Relaxed crystal structures

ThHf2N4 (Cmcm), relaxed in r2SCANh:
{"group": "Cmcm", "cell": {"a": 3.257, "b": 10.627, "c": 10.722}, "sites": [["Th", "4c", 0, 0.1095, 0.25], ["Hf", "8f", 0, 0.366, 0.067], ["N", "4a", 0, 0, 0], ["N", "4c", 0, 0.4517, 0.25], ["N", "8f", 0, 0.2667, 0.6117]]}

SrHf4N6 (C2/m), relaxed in r2SCAN:
{"group": "C2/m", "cell": {"a": 16.546, "b": 3.206, "c": 12.232, "beta": 110.83}, "sites": [["Sr", "4i", 0.1162, 0, 0.8202], ["Hf", "2a", 0, 0, 0], ["Hf", "2d", 0, 0.5, 0.5], ["Hf", "4i", 0.6655, 0, 0.1601], ["Hf", "4i", 0.0903, 0, 0.3452], ["Hf", "4i", 0.2927, 0, 0.3954], ["N", "4i", 0.5896, 0, -0.0154], ["N", "4i", 0.085, 0, 0.1772], ["N", "4i", 0.2665, 0, 0.2177], ["N", "4i", 0.5053, 0, 0.3287], ["N", "4i", 0.7001, 0, 0.387], ["N", "4i", 0.8963, 0, 0.4576]]}

SrHf4N6 (Cmcm), relaxed in r2SCANh:
{"group": "Cmcm", "cell": {"a": 3.201, "b": 10.666, "c": 16.785}, "sites": [["Sr", "4c", 0, 0.1515, 0.25], ["Hf", "8f", 0, 0.1022, 0.6388], ["Hf", "8f", 0, 0.3686, 0.547], ["N", "4a", 0, 0, 0], ["N", "4c", 0, 0.83, 0.25], ["N", "8f", 0, 0.2647, 0.0788], ["N", "8f", 0, 0.4741, 0.6491]]}
